Relaxed structures from a DFT study of the perfect basal screw dislocation in GaN (P63mc)

They can include metastable forms and reference structures, such as a clean host or a free molecule. Learned potentials proposed many of the starting structures, and made any amorphous part.

A clean dipole's atoms and cell (144 Ga and 144 N atoms), relaxed in r2SCAN:
288
Lattice="16.6421 -15.5336 1.5917 16.5744 15.5336 -1.592 0 0 6.3672" pbc="T T T"
N 23.269 7.444 -0.687
Ga 10.366 8.083 -0.626
N 12.207 7.45 -0.474
Ga 21.433 8.092 -0.516
N 21.437 10.045 -0.495
Ga 12.211 10.668 -0.487
N 21.43 4.877 -0.407
Ga 12.22 5.5 -0.417
N 17.739 7.459 -0.408
Ga 15.898 8.092 -0.399
N 15.901 10.041 -0.401
Ga 17.74 10.68 -0.397
N 15.905 4.865 -0.314
Ga 17.741 5.509 -0.324
N 17.736 12.631 -0.322
Ga 15.897 13.266 -0.297
N 12.205 2.262 -0.184
Ga 21.403 2.926 -0.247
N 17.724 2.275 -0.136
Ga 15.893 2.915 -0.146
N 15.929 -0.318 0.137
Ga 17.757 0.328 0.112
N 21.447 -0.319 0.203
Ga 12.241 0.317 0.181
N 3.861 2.275 0.208
Ga 29.744 2.912 0.195
N 17.769 -2.903 0.324
Ga 15.93 -2.268 0.299
Ga 23.254 0.35 0.275
N 12.247 -2.918 0.389
Ga 21.463 -2.271 0.419
N 10.431 -0.324 0.378
N 26.001 2.248 0.35
Ga 10.414 -2.269 0.532
N 23.3 -2.893 0.629
Ga 7.61 2.903 0.562
N 7.614 4.853 0.611
Ga 26.052 5.49 0.629
N 10.405 -5.499 0.653
Ga 23.31 -4.848 0.655
N 27.013 -5.499 0.94
Ga 6.702 -4.848 0.938
Ga 24.203 8.085 0.884
N 6.691 -2.893 0.964
Ga 24.219 2.903 1.032
N 24.222 4.853 0.982
Ga 9.444 5.49 0.965
N 9.432 7.443 0.952
Ga 27.022 -2.269 1.061
N 20.501 7.462 1.09
Ga 13.135 8.086 1.125
N 13.139 10.035 1.11
Ga 20.506 10.68 1.113
N 28.855 -2.918 1.204
Ga 4.855 -2.271 1.175
N 27.039 -0.324 1.216
N 9.393 2.248 1.243
N 13.148 4.859 1.199
Ga 20.502 5.513 1.187
N 14.976 7.453 1.193
Ga 18.662 8.095 1.177
N 18.665 10.046 1.186
Ga 14.976 10.675 1.192
Ga 6.645 0.35 1.318
N 18.665 4.872 1.274
Ga 14.983 5.503 1.265
N 14.976 12.625 1.279
Ga 18.659 13.268 1.278
N 4.839 -0.319 1.391
Ga 28.849 0.317 1.413
N 20.469 2.275 1.385
Ga 13.136 2.912 1.398
Ga 18.646 2.922 1.433
N 32.537 -0.318 1.457
Ga 1.149 0.328 1.481
N 14.969 2.27 1.461
N 15.003 -13.263 1.724
N 18.686 -0.316 1.73
Ga 15.001 0.322 1.711
Ga 20.511 0.339 1.745
Ga 18.68 -12.612 1.752
N 13.177 -0.323 1.788
N 28.813 2.262 1.777
Ga 4.795 2.926 1.84
N 18.699 -10.661 1.912
Ga 15.016 -10.031 1.921
N 15.009 -2.909 1.907
Ga 18.693 -2.266 1.908
Ga 26.987 2.907 1.944
N 13.181 -10.674 1.987
Ga 20.535 -10.021 1.999
N 15.01 -8.08 1.992
Ga 18.696 -7.438 2.008
N 18.699 -5.488 1.999
Ga 15.01 -4.858 1.993
N 20.531 -2.902 2.011
Ga 13.171 -2.272 1.955
N 24.296 -0.312 2.02
Ga 9.446 0.319 1.96
N 6.59 2.242 2.025
N 20.535 -8.072 2.095
Ga 13.169 -7.447 2.061
N 13.172 -5.499 2.075
Ga 20.539 -4.854 2.072
N 9.465 -8.091 2.234
N 9.464 -2.906 2.166
Ga 24.249 -2.256 2.231
N 26.997 4.851 2.18
Ga 6.664 5.49 2.193
Ga 24.237 -7.448 2.302
N 24.243 -5.493 2.269
Ga 9.473 -4.857 2.258
N 7.635 -5.493 2.508
Ga 26.081 -4.857 2.519
Ga 7.641 -2.256 2.546
N 23.269 7.444 2.497
N 26.072 -2.906 2.611
N 10.389 4.851 2.597
Ga 23.272 5.49 2.584
Ga 10.366 8.083 2.557
N 12.207 7.45 2.709
Ga 21.433 8.092 2.667
N 21.437 10.045 2.688
Ga 12.211 10.668 2.697
N 3.923 -2.901 2.766
Ga 29.78 -2.272 2.823
N 7.688 -0.312 2.757
Ga 26.054 0.319 2.817
N 23.199 2.242 2.752
Ga 10.379 2.907 2.833
N 21.43 4.877 2.777
Ga 12.22 5.5 2.767
N 17.739 7.459 2.776
Ga 15.898 8.092 2.785
N 15.901 10.041 2.782
Ga 17.74 10.68 2.787
Ga 21.403 2.926 2.937
N 15.905 4.865 2.87
Ga 17.741 5.509 2.859
N 17.736 12.631 2.861
Ga 15.897 13.266 2.886
N 2.078 -0.316 3.047
N 29.785 -0.323 2.989
Ga 3.902 0.339 3.032
N 12.205 2.262 3
N 17.724 2.275 3.047
Ga 15.893 2.915 3.038
Ga 31.609 0.322 3.066
N 17.758 -13.259 3.322
Ga 15.927 -12.618 3.331
N 15.929 -0.318 3.32
Ga 17.757 0.328 3.296
N 21.447 -0.319 3.386
Ga 12.241 0.317 3.364
N 3.861 2.275 3.392
Ga 29.744 2.912 3.379
N 15.939 -10.669 3.499
Ga 17.775 -10.025 3.509
N 17.769 -2.903 3.507
Ga 15.93 -2.268 3.483
Ga 23.254 0.35 3.459
N 26.001 2.248 3.534
N 21.464 -10.657 3.592
Ga 12.254 -10.034 3.602
N 17.772 -8.075 3.593
Ga 15.932 -7.442 3.584
N 15.935 -5.492 3.587
Ga 17.773 -4.853 3.582
N 12.247 -2.918 3.573
Ga 21.463 -2.271 3.603
N 10.431 -0.324 3.561
N 12.241 -8.084 3.66
Ga 21.466 -7.442 3.701
N 21.471 -5.489 3.68
Ga 12.245 -4.865 3.672
Ga 10.414 -2.269 3.716
Ga 7.61 2.903 3.746
Ga 10.4 -7.451 3.812
N 10.405 -5.499 3.837
Ga 23.31 -4.848 3.839
N 23.3 -2.893 3.813
N 7.614 4.853 3.795
Ga 26.052 5.49 3.812
N 23.303 -8.09 3.872
N 27.013 -5.499 4.124
Ga 6.702 -4.848 4.122
N 6.691 -2.893 4.148
Ga 9.444 5.49 4.148
N 9.432 7.443 4.135
Ga 24.203 8.085 4.067
Ga 27.022 -2.269 4.245
Ga 24.219 2.903 4.215
N 24.222 4.853 4.166
N 20.501 7.462 4.274
Ga 13.135 8.086 4.308
N 13.139 10.035 4.294
Ga 20.506 10.68 4.297
N 28.855 -2.918 4.388
Ga 4.855 -2.271 4.358
N 27.039 -0.324 4.4
N 9.393 2.248 4.427
N 13.148 4.859 4.382
Ga 14.983 5.503 4.448
Ga 20.502 5.513 4.37
N 14.976 7.453 4.376
Ga 18.662 8.095 4.361
N 18.665 10.046 4.37
Ga 14.976 10.675 4.376
Ga 6.645 0.35 4.502
N 18.665 4.872 4.457
N 14.976 12.625 4.462
Ga 18.659 13.268 4.461
N 4.839 -0.319 4.574
N 32.537 -0.318 4.64
Ga 28.849 0.317 4.596
N 14.969 2.27 4.645
N 20.469 2.275 4.569
Ga 13.136 2.912 4.582
Ga 18.646 2.922 4.617
Ga 1.149 0.328 4.665
N 15.003 -13.263 4.908
Ga 18.68 -12.612 4.936
N 18.686 -0.316 4.913
Ga 15.001 0.322 4.894
Ga 20.511 0.339 4.929
N 13.177 -0.323 4.971
N 28.813 2.262 4.961
Ga 4.795 2.926 5.024
N 18.699 -10.661 5.095
Ga 15.016 -10.031 5.104
N 15.009 -2.909 5.09
Ga 13.171 -2.272 5.138
Ga 18.693 -2.266 5.091
Ga 9.446 0.319 5.144
Ga 26.987 2.907 5.128
N 13.181 -10.674 5.17
Ga 20.535 -10.021 5.182
N 15.01 -8.08 5.176
Ga 13.169 -7.447 5.244
Ga 18.696 -7.438 5.192
N 18.699 -5.488 5.183
Ga 15.01 -4.858 5.177
N 20.531 -2.902 5.195
N 24.296 -0.312 5.203
N 6.59 2.242 5.209
N 20.535 -8.072 5.279
N 13.172 -5.499 5.259
Ga 20.539 -4.854 5.256
N 9.464 -2.906 5.349
N 9.465 -8.091 5.418
Ga 9.473 -4.857 5.442
Ga 24.249 -2.256 5.415
N 26.997 4.85 5.364
Ga 6.664 5.49 5.376
Ga 24.237 -7.448 5.485
N 24.243 -5.493 5.453
N 7.635 -5.493 5.691
Ga 26.081 -4.857 5.703
Ga 7.641 -2.256 5.73
N 26.072 -2.906 5.795
N 10.389 4.851 5.781
Ga 23.272 5.49 5.768
N 3.923 -2.901 5.95
N 7.688 -0.312 5.941
N 23.199 2.242 5.936
Ga 29.78 -2.272 6.006
Ga 26.054 0.319 6.001
Ga 10.379 2.907 6.017
N 2.078 -0.316 6.231
N 29.785 -0.323 6.173
Ga 3.902 0.339 6.215
Ga 31.609 0.322 6.25
N 17.758 -13.259 6.505
Ga 15.927 -12.618 6.515
N 15.939 -10.669 6.683
Ga 17.775 -10.025 6.693
N 21.464 -10.657 6.776
Ga 12.254 -10.034 6.786
N 12.241 -8.084 6.843
N 17.772 -8.075 6.777
Ga 15.932 -7.442 6.768
N 15.935 -5.492 6.77
Ga 17.773 -4.853 6.766
Ga 21.466 -7.442 6.885
N 21.471 -5.489 6.864
Ga 12.245 -4.865 6.856
Ga 10.4 -7.451 6.995
N 23.303 -8.09 7.056

A clean dipole's atoms and cell (144 Ga and 144 N atoms), relaxed in r2SCAN:
288
Lattice="16.6799 -15.5573 1.5917 16.5857 15.5573 -1.592 0 0 6.3672" pbc="T T T"
Ga 11.294 8.085 -0.552
Ga 22.363 8.098 -0.578
N 11.304 10.035 -0.534
N 22.359 10.044 -0.519
N 16.831 4.877 -0.355
Ga 13.148 5.507 -0.417
Ga 18.671 5.521 -0.391
N 13.138 7.458 -0.438
N 18.668 7.473 -0.437
Ga 16.827 8.105 -0.394
N 16.827 10.057 -0.351
Ga 13.143 10.678 -0.397
Ga 18.666 10.701 -0.37
Ga 16.825 2.925 -0.237
N 18.653 12.651 -0.249
Ga 16.818 13.29 -0.199
N 2.987 -0.309 0.047
Ga 13.256 0.335 -0.001
Ga 27.153 0.343 0.033
Ga 32.572 0.328 0.013
N 16.801 15.242 0.006
N 11.493 -0.339 0.059
Ga 4.824 0.348 0.139
Ga 11.38 -2.278 0.338
Ga 22.413 -2.251 0.39
N 4.782 2.295 0.408
N 26.998 2.277 0.411
N 25.448 -0.428 0.457
Ga 26.994 5.494 0.586
N 7.557 -2.98 0.725
Ga 8.516 2.884 0.738
N 8.531 4.859 0.742
Ga 7.606 -4.904 0.811
Ga 24.239 -4.905 0.79
N 24.191 -2.98 0.877
Ga 25.148 2.884 0.863
N 25.163 4.859 0.859
Ga 10.361 5.496 1.015
N 10.355 7.454 1.024
N 21.432 7.482 1.033
N 8.815 -0.428 1.145
Ga 21.434 5.534 1.089
Ga 19.592 8.112 1.15
Ga 21.43 10.703 1.099
Ga 5.78 -2.251 1.211
N 10.366 2.276 1.19
N 21.415 2.295 1.193
N 14.07 4.87 1.193
N 19.597 4.887 1.2
Ga 15.909 5.514 1.231
N 15.904 7.465 1.196
Ga 14.062 8.096 1.164
N 14.065 10.048 1.197
N 19.592 10.062 1.206
N 29.835 -2.932 1.335
Ga 28.013 -2.278 1.264
Ga 14.066 2.921 1.335
Ga 19.586 2.933 1.302
Ga 15.903 10.693 1.251
N 15.903 2.279 1.371
N 15.899 12.644 1.379
N 28.126 -0.339 1.542
Ga 21.457 0.348 1.462
N 14.112 -0.321 1.64
N 19.62 -0.309 1.555
Ga 2.044 0.334 1.64
Ga 10.521 0.343 1.568
Ga 15.939 0.328 1.588
Ga 29.889 0.335 1.602
N 5.765 -0.309 1.698
N 15.95 -13.278 1.822
N 15.944 -2.913 1.82
Ga 14.111 -2.273 1.835
Ga 19.635 -2.258 1.837
Ga 14.113 -12.636 1.858
Ga 19.633 -12.624 1.891
Ga 15.95 -4.864 1.944
N 29.789 2.282 1.861
N 14.117 -10.687 2
N 19.644 -10.67 1.994
Ga 15.956 -10.044 1.962
N 15.951 -8.092 1.997
Ga 14.11 -7.461 2.031
Ga 19.64 -7.444 2.045
N 14.113 -5.509 2.002
N 19.641 -5.495 1.989
N 10.422 -2.939 1.972
N 21.465 -2.902 1.985
N 25.382 -0.487 2.002
Ga 27.948 2.925 1.991
Ga 5.712 2.96 2.032
Ga 21.481 -10.023 2.109
Ga 10.414 -4.888 2.138
Ga 21.481 -4.85 2.091
Ga 8.607 -2.272 2.148
N 5.732 4.907 2.115
N 10.402 -8.106 2.17
N 21.48 -8.074 2.171
N 27.943 4.869 2.152
Ga 7.507 0.42 2.298
N 7.544 2.376 2.292
Ga 7.586 5.499 2.32
Ga 8.562 -7.461 2.379
Ga 25.194 -7.454 2.416
N 8.572 -5.502 2.385
N 25.202 -5.492 2.413
N 24.206 7.466 2.395
Ga 25.217 -2.368 2.466
N 24.157 2.288 2.503
Ga 24.216 5.511 2.454
Ga 27.056 -4.895 2.644
N 11.301 4.86 2.64
Ga 11.293 8.087 2.632
Ga 22.373 8.122 2.604
Ga 22.344 2.947 2.748
N 22.368 4.896 2.67
N 13.135 7.456 2.746
N 18.667 7.473 2.747
N 11.301 10.037 2.654
N 22.385 10.083 2.662
N 27.056 -2.953 2.791
N 4.83 -2.904 2.799
Ga 11.288 2.91 2.808
N 16.834 4.877 2.829
Ga 13.139 5.505 2.768
Ga 18.672 5.522 2.792
Ga 16.827 8.105 2.789
N 16.828 10.057 2.833
Ga 13.136 10.685 2.788
Ga 18.666 10.701 2.815
Ga 2.994 -2.267 2.946
N 13.126 2.266 2.932
N 18.666 2.285 2.918
Ga 16.833 2.926 2.945
N 18.658 12.651 2.938
Ga 30.744 -2.276 2.958
Ga 16.825 13.289 2.986
N 22.303 -0.329 3.097
Ga 18.698 0.334 3.131
Ga 27.04 0.309 3.052
Ga 24.095 0.406 3.13
N 2.956 -0.318 3.214
N 16.874 -0.318 3.18
N 30.76 -0.326 3.187
Ga 13.153 0.316 3.202
Ga 32.582 0.327 3.221
N 16.827 15.239 3.196
N 11.278 -0.331 3.28
Ga 4.764 0.336 3.293
Ga 16.872 -12.633 3.431
N 13.172 -2.917 3.45
N 18.705 -2.906 3.439
Ga 16.872 -2.268 3.391
N 18.706 -13.272 3.458
N 16.878 -10.681 3.548
N 16.875 -5.501 3.544
Ga 11.331 -2.29 3.535
Ga 13.194 -10.051 3.611
Ga 18.717 -10.036 3.585
N 13.184 -8.101 3.631
N 18.714 -8.085 3.63
Ga 16.874 -7.452 3.588
Ga 13.183 -4.873 3.589
Ga 18.713 -4.856 3.561
Ga 22.407 -2.247 3.581
N 4.782 2.288 3.582
N 26.963 2.251 3.562
Ga 11.342 -7.471 3.743
N 11.348 -5.521 3.722
N 22.433 -5.477 3.715
Ga 22.422 -7.439 3.772
Ga 26.999 5.512 3.767
N 7.635 -2.826 3.888
N 8.531 4.889 3.939
N 24.256 -8.098 3.978
Ga 7.634 -4.828 3.979
Ga 24.266 -4.828 3.99
Ga 8.514 2.942 3.953
Ga 25.147 2.942 4.016
N 25.165 4.889 4.03
N 24.267 -2.826 4.081
Ga 10.366 5.51 4.202
N 10.356 7.46 4.208
N 21.434 7.483 4.204
Ga 21.436 5.534 4.266
Ga 14.062 8.097 4.345
Ga 19.593 8.113 4.332
Ga 21.434 10.707 4.287
Ga 27.963 -2.29 4.434
Ga 5.774 -2.248 4.388
N 10.33 2.251 4.406
N 21.415 2.288 4.387
N 14.072 4.869 4.371
N 19.597 4.887 4.383
Ga 15.91 5.514 4.413
N 15.904 7.465 4.38
N 14.066 10.049 4.375
N 19.594 10.062 4.388
Ga 15.903 10.693 4.433
N 29.805 -2.917 4.519
N 15.909 2.279 4.548
Ga 14.074 2.921 4.507
Ga 19.585 2.934 4.489
N 15.897 12.644 4.557
N 27.911 -0.331 4.688
Ga 15.949 0.327 4.748
Ga 21.397 0.336 4.676
N 14.127 -0.326 4.781
N 19.589 -0.318 4.755
Ga 2.065 0.334 4.838
Ga 29.786 0.316 4.766
Ga 7.461 0.406 4.839
N 5.67 -0.33 4.872
Ga 10.408 0.31 4.917
N 15.956 -13.279 5.013
N 15.946 -2.913 4.998
Ga 14.111 -2.276 5.011
Ga 19.627 -2.267 5.023
N 29.758 2.266 5.037
Ga 14.121 -12.636 5.053
Ga 19.633 -12.623 5.072
Ga 15.957 -10.043 5.148
Ga 15.95 -4.865 5.126
N 14.12 -10.688 5.189
N 19.644 -10.671 5.177
N 15.951 -8.092 5.181
Ga 14.109 -7.461 5.214
Ga 19.639 -7.445 5.227
N 14.112 -5.509 5.18
N 19.639 -5.495 5.171
N 10.423 -2.954 5.177
N 21.463 -2.904 5.169
Ga 27.921 2.911 5.161
Ga 5.711 2.95 5.221
Ga 21.483 -10.024 5.29
N 21.48 -8.075 5.346
Ga 10.423 -4.898 5.325
Ga 21.478 -4.854 5.277
N 5.735 4.902 5.299
N 27.934 4.861 5.328
N 10.403 -8.094 5.352
Ga 8.585 -2.368 5.503
N 7.523 2.288 5.466
Ga 7.585 5.514 5.515
Ga 8.559 -7.456 5.554
Ga 25.193 -7.462 5.588
N 8.568 -5.493 5.556
N 25.203 -5.503 5.584
Ga 24.221 5.502 5.648
N 24.21 7.466 5.581
Ga 24.14 0.42 5.671
N 24.176 2.377 5.677
Ga 27.046 -4.89 5.831
Ga 25.24 -2.272 5.821
N 11.31 4.87 5.817
Ga 22.345 2.964 5.937
N 22.364 4.912 5.854
N 4.832 -2.903 5.984
N 27.055 -2.941 5.996
N 8.749 -0.487 5.966
Ga 11.316 2.926 5.978
Ga 3.002 -2.258 6.132
Ga 30.743 -2.273 6.134
N 13.156 2.282 6.108
N 18.659 2.285 6.103
N 22.398 -0.309 6.271
N 30.745 -0.321 6.328
Ga 18.677 0.335 6.328
N 16.848 -0.315 6.371
N 18.713 -13.273 6.643
Ga 16.88 -12.631 6.616
N 13.202 -2.932 6.634
N 18.701 -2.906 6.626
Ga 16.865 -2.267 6.576
N 16.882 -10.68 6.732
N 16.874 -5.5 6.728
Ga 18.713 -4.856 6.747
Ga 13.187 -10.052 6.793
Ga 18.72 -10.035 6.769
N 13.182 -8.1 6.815
N 18.716 -8.084 6.814
Ga 16.875 -7.452 6.771
Ga 13.19 -4.879 6.774
Ga 11.34 -7.471 6.932
N 11.351 -5.522 6.912
N 22.405 -5.511 6.895
Ga 22.408 -7.455 6.955
N 24.255 -8.084 7.166

A clean dipole's atoms and cell (144 Ga and 144 N atoms), relaxed in r2SCAN:
288
Lattice="16.6418 -15.5338 1.5916 16.5741 15.5338 -1.5919 0 0 6.3672" pbc="T T T"
N 24.182 7.446 -0.682
Ga 11.28 8.085 -0.622
N 11.285 10.037 -0.646
N 13.121 7.452 -0.47
Ga 22.346 8.094 -0.512
N 22.35 10.047 -0.491
Ga 13.124 10.67 -0.482
N 22.344 4.879 -0.402
Ga 13.134 5.502 -0.412
N 18.652 7.46 -0.403
Ga 16.812 8.093 -0.394
N 16.814 10.043 -0.397
Ga 18.653 10.682 -0.392
N 16.819 4.867 -0.309
Ga 18.654 5.511 -0.32
N 18.649 12.633 -0.317
Ga 16.81 13.268 -0.292
N 13.118 2.264 -0.179
Ga 22.316 2.928 -0.242
N 18.638 2.277 -0.132
Ga 16.806 2.917 -0.141
N 16.808 15.218 -0.13
N 16.842 -0.316 0.141
Ga 18.67 0.33 0.117
N 22.36 -0.318 0.208
Ga 13.155 0.319 0.185
N 4.774 2.277 0.213
N 18.683 -2.901 0.329
Ga 16.844 -2.266 0.304
Ga 24.167 0.352 0.28
N 13.16 -2.916 0.394
Ga 22.376 -2.269 0.424
N 11.344 -0.323 0.382
N 26.915 2.25 0.355
Ga 11.327 -2.267 0.537
N 24.213 -2.891 0.634
Ga 8.524 2.905 0.567
N 8.527 4.855 0.616
Ga 26.966 5.492 0.634
N 11.318 -5.497 0.658
Ga 24.223 -4.846 0.66
Ga 7.615 -4.846 0.943
N 7.605 -2.891 0.969
Ga 25.131 2.906 1.036
N 25.135 4.855 0.987
Ga 10.357 5.492 0.969
N 10.345 7.445 0.956
Ga 27.935 -2.267 1.066
N 21.415 7.464 1.095
Ga 14.049 8.088 1.129
N 14.052 10.037 1.115
Ga 21.419 10.682 1.118
N 29.768 -2.917 1.209
Ga 5.768 -2.269 1.179
N 27.952 -0.323 1.221
N 10.307 2.25 1.248
N 14.061 4.861 1.203
Ga 21.415 5.515 1.191
N 15.889 7.455 1.197
Ga 19.575 8.097 1.182
N 19.578 10.048 1.191
Ga 15.889 10.677 1.197
Ga 7.559 0.353 1.323
N 19.578 4.874 1.278
Ga 15.896 5.505 1.269
N 15.889 12.627 1.284
N 5.752 -0.317 1.396
Ga 29.763 0.319 1.418
N 21.383 2.277 1.39
Ga 14.049 2.914 1.403
Ga 19.56 2.924 1.438
Ga 2.063 0.33 1.486
N 15.882 2.272 1.465
N 15.916 -13.261 1.729
N 19.599 -0.313 1.734
Ga 15.914 0.324 1.715
Ga 14.083 -12.62 1.792
Ga 19.593 -12.61 1.757
N 14.09 -0.321 1.792
Ga 21.424 0.341 1.75
N 29.726 2.264 1.782
Ga 5.708 2.928 1.845
N 19.612 -10.659 1.917
Ga 15.93 -10.029 1.926
N 15.923 -2.907 1.911
Ga 19.606 -2.264 1.912
Ga 27.9 2.909 1.949
N 14.095 -10.673 1.991
Ga 21.449 -10.019 2.003
N 15.923 -8.079 1.997
Ga 19.609 -7.436 2.013
N 19.612 -5.486 2.004
Ga 15.923 -4.857 1.998
N 21.444 -2.9 2.016
Ga 14.085 -2.27 1.959
N 25.209 -0.31 2.024
Ga 10.36 0.321 1.965
N 7.504 2.244 2.03
N 5.735 4.879 2.005
N 21.448 -8.07 2.1
Ga 14.082 -7.446 2.065
N 14.086 -5.497 2.08
Ga 21.453 -4.852 2.077
N 10.379 -8.089 2.239
N 10.377 -2.905 2.17
Ga 25.162 -2.254 2.236
N 27.91 4.852 2.185
Ga 7.577 5.491 2.198
Ga 25.15 -7.446 2.306
N 25.156 -5.491 2.274
Ga 10.386 -4.855 2.263
Ga 8.542 -7.447 2.48
N 8.548 -5.491 2.512
Ga 26.994 -4.855 2.524
N 24.183 7.446 2.501
N 11.285 10.037 2.537
N 26.985 -2.904 2.616
Ga 8.555 -2.254 2.551
N 11.302 4.852 2.602
Ga 24.185 5.492 2.589
Ga 11.28 8.085 2.562
N 13.121 7.452 2.714
Ga 22.346 8.094 2.672
N 22.35 10.047 2.693
Ga 13.124 10.67 2.701
N 4.836 -2.9 2.771
Ga 30.692 -2.27 2.827
N 8.602 -0.311 2.762
Ga 26.967 0.32 2.822
N 24.112 2.245 2.756
Ga 11.292 2.909 2.838
N 22.343 4.879 2.781
Ga 13.134 5.501 2.771
N 18.652 7.46 2.78
Ga 16.812 8.093 2.789
N 16.814 10.043 2.787
Ga 18.653 10.682 2.792
Ga 2.998 -2.264 2.874
Ga 22.316 2.928 2.942
N 16.819 4.867 2.875
Ga 18.654 5.511 2.864
N 18.649 12.633 2.866
Ga 16.81 13.268 2.891
N 30.698 -0.321 2.994
Ga 4.816 0.341 3.037
N 13.118 2.264 3.004
Ga 16.806 2.917 3.042
N 2.992 -0.314 3.052
Ga 32.522 0.324 3.071
N 18.638 2.277 3.052
N 16.808 15.218 3.054
N 18.671 -13.257 3.327
Ga 16.84 -12.617 3.336
N 16.842 -0.316 3.325
Ga 18.67 0.33 3.301
N 22.36 -0.317 3.391
Ga 13.154 0.319 3.369
N 4.774 2.277 3.397
N 16.852 -10.667 3.504
Ga 18.688 -10.023 3.514
N 18.683 -2.901 3.512
Ga 16.844 -2.266 3.487
Ga 24.166 0.353 3.464
N 26.914 2.25 3.539
Ga 13.167 -10.032 3.607
N 18.686 -8.073 3.598
Ga 16.846 -7.44 3.589
N 16.848 -5.491 3.591
Ga 18.687 -4.851 3.587
N 13.16 -2.917 3.578
Ga 22.376 -2.269 3.607
N 11.344 -0.323 3.566
N 13.154 -8.082 3.664
Ga 22.379 -7.44 3.706
N 22.384 -5.487 3.685
Ga 13.158 -4.864 3.677
Ga 11.327 -2.267 3.72
Ga 11.313 -7.449 3.816
N 11.318 -5.497 3.841
Ga 24.223 -4.846 3.844
N 24.213 -2.891 3.817
Ga 8.523 2.905 3.75
N 8.527 4.855 3.8
Ga 26.965 5.492 3.817
N 24.216 -8.088 3.877
Ga 7.615 -4.847 4.126
N 10.345 7.445 4.14
N 7.605 -2.892 4.153
Ga 27.935 -2.267 4.25
Ga 25.132 2.905 4.22
N 25.135 4.855 4.171
Ga 10.358 5.492 4.153
N 21.414 7.464 4.278
Ga 14.049 8.088 4.313
N 14.052 10.037 4.299
Ga 21.419 10.682 4.301
N 29.768 -2.916 4.392
Ga 5.768 -2.269 4.363
N 27.952 -0.323 4.404
N 10.307 2.249 4.432
N 14.061 4.861 4.387
Ga 21.415 5.515 4.375
N 15.889 7.455 4.381
Ga 19.575 8.097 4.365
N 19.578 10.048 4.375
Ga 15.89 10.677 4.38
Ga 7.559 0.352 4.506
N 19.578 4.874 4.462
Ga 15.896 5.505 4.453
N 15.889 12.627 4.467
N 5.752 -0.318 4.579
Ga 29.762 0.319 4.601
N 15.882 2.272 4.649
N 21.382 2.277 4.573
Ga 14.049 2.914 4.587
Ga 19.56 2.924 4.621
Ga 2.063 0.33 4.67
N 15.916 -13.262 4.913
Ga 19.593 -12.61 4.941
N 19.6 -0.314 4.918
Ga 15.914 0.324 4.899
Ga 21.424 0.341 4.934
Ga 14.083 -12.62 4.975
N 14.09 -0.321 4.976
N 29.726 2.264 4.966
Ga 5.709 2.928 5.029
N 19.612 -10.66 5.1
Ga 15.93 -10.029 5.109
N 15.923 -2.907 5.095
Ga 14.085 -2.27 5.143
Ga 19.606 -2.264 5.096
Ga 10.36 0.32 5.148
Ga 27.9 2.909 5.133
N 14.095 -10.673 5.175
Ga 21.449 -10.019 5.187
N 15.923 -8.079 5.181
Ga 14.082 -7.446 5.249
Ga 19.609 -7.436 5.197
N 19.612 -5.486 5.187
Ga 15.923 -4.857 5.182
N 21.444 -2.9 5.199
N 25.21 -0.311 5.208
N 7.504 2.244 5.214
N 5.736 4.879 5.189
N 21.448 -8.07 5.284
N 14.086 -5.497 5.263
Ga 21.452 -4.852 5.26
N 10.379 -8.089 5.422
Ga 10.386 -4.855 5.446
N 10.378 -2.905 5.354
Ga 25.163 -2.255 5.42
N 27.91 4.853 5.368
Ga 7.578 5.492 5.381
Ga 25.15 -7.446 5.49
N 25.156 -5.491 5.458
Ga 8.542 -7.446 5.664
N 8.548 -5.491 5.696
Ga 26.994 -4.855 5.707
Ga 8.555 -2.254 5.734
N 26.985 -2.905 5.8
N 11.302 4.852 5.785
Ga 24.186 5.492 5.773
N 8.602 -0.31 5.946
N 24.112 2.244 5.94
N 4.836 -2.9 5.954
Ga 30.692 -2.27 6.011
Ga 26.968 0.321 6.005
Ga 11.292 2.909 6.021
Ga 2.998 -2.264 6.058
N 2.992 -0.314 6.236
N 30.698 -0.321 6.178
Ga 4.816 0.341 6.22
Ga 32.522 0.324 6.255
N 18.671 -13.257 6.51
Ga 16.84 -12.617 6.52
N 16.852 -10.667 6.687
Ga 18.688 -10.023 6.698
Ga 13.167 -10.032 6.791
N 13.154 -8.082 6.848
N 18.686 -8.073 6.782
Ga 16.846 -7.44 6.773
N 16.848 -5.491 6.775
Ga 18.687 -4.852 6.77
Ga 22.38 -7.44 6.89
N 22.384 -5.487 6.869
Ga 13.158 -4.864 6.861
Ga 11.313 -7.449 7
N 24.216 -8.088 7.06
